Relaxed surfaces of BiS2Na6 (P-3m1)

Miller indices refer to the conventional cell with roughly a = 4.8 Å, c = 12.0 Å. A slab's termination, or an adsorbate's site, needn't be the most stable one. Unless it was free, the lattice is the bulk crystal's, which may come from another functional.

A (0001) slab (1 Bi, 6 Na and 2 S atoms, net moment 0.3 μB), relaxed in r2SCAN+rVV10 with the first 4 atoms held:
9
Lattice="4.6783 0 0 -2.3391 4.0515 0 0 0 25.2816" pbc="T T F"
Na 0 2.701 10.465
Na 0 0 12.342
S 0 2.701 13.26
Na 2.339 1.351 14.158
Na 2.339 1.351 7.423
Bi 0 0 8.915
Na 0 2.701 16.039
S 2.339 1.351 16.974
Na 0 0 17.777

A (0001) slab (1 Bi, 6 Na and 2 S atoms, net moment 0.3 μB), relaxed in r2SCAN+rVV10:
9
Lattice="4.6783 0 0 -2.3391 4.0515 0 0 0 25.2605" pbc="T T F"
Na 0 2.701 7.492
S 2.339 1.351 8.284
Na 0 0 9.243
Na 2.339 1.351 11.095
Bi 0 0 12.63
Na 0 2.701 14.165
Na 0 0 16.018
S 0 2.701 16.977
Na 2.339 1.351 17.768

A (01-12) slab (8 Bi, 48 Na and 16 S atoms, net moment 0.5 μB), relaxed in r2SCAN+rVV10 with the first 26 atoms held:
72
Lattice="9.3566 0 0 0 14.7619 0 0 0 28.3663" pbc="T T F"
S 0 12.631 12.04
S 4.678 12.631 12.04
Na 0 7.294 12.314
Na 4.678 7.294 12.314
Na 2.339 14.14 12.666
Na 7.017 14.14 12.666
S 2.339 8.802 12.939
S 7.017 8.802 12.939
Na 0 10.294 13.575
Na 4.678 10.294 13.575
Na 2.339 2.43 13.893
Na 7.017 2.43 13.893
Bi 0 4.448 14.183
Bi 4.678 4.448 14.183
Na 2.339 6.466 14.474
Na 7.017 6.466 14.474
Na 0 13.364 14.791
Na 4.678 13.364 14.791
S 2.339 0.093 15.427
S 7.017 0.093 15.427
Na 2.339 9.518 15.701
Na 7.017 9.518 15.701
Na 0 1.602 16.052
Na 4.678 1.602 16.052
S 0 11.026 16.326
S 4.678 11.026 16.326
Na 2.266 14.673 7.918
Na 7.09 14.673 7.918
Na 0 8.942 8.146
Na 4.678 8.94 8.117
Bi 0 2.141 8.271
S 2.331 10.45 8.75
S 7.026 10.45 8.75
Na 2.277 5.121 8.866
Na 7.08 5.121 8.866
Na 4.678 11.738 9.307
Na 0 11.764 9.348
S 0 6.592 9.616
S 4.678 6.578 9.553
Bi 2.417 2.091 10.233
Bi 6.94 2.091 10.233
Na 2.344 8.063 10.213
Na 7.012 8.063 10.213
Na 4.678 0.094 10.487
Na 0 0.317 10.892
Na 0 4.123 11.122
Na 4.678 4.228 11.069
Na 2.347 11.122 11.427
Na 7.01 11.122 11.427
Na 2.332 12.535 16.939
Na 7.025 12.535 16.939
Na 4.678 4.772 17.245
Na 0 4.668 17.297
Na 4.678 8.578 17.474
Na 0 8.801 17.879
Bi 2.261 6.804 18.133
Bi 7.095 6.804 18.133
Na 2.334 0.833 18.153
Na 7.022 0.833 18.153
S 4.678 2.304 18.75
S 0 2.318 18.814
Na 4.678 11.894 19.019
Na 0 11.92 19.059
Na 2.402 3.774 19.5
Na 6.955 3.774 19.5
S 2.348 13.208 19.617
S 7.009 13.208 19.617
Bi 4.678 6.755 20.095
Na 0 14.717 20.249
Na 4.678 14.715 20.22
Na 2.412 8.985 20.448
Na 6.945 8.985 20.448
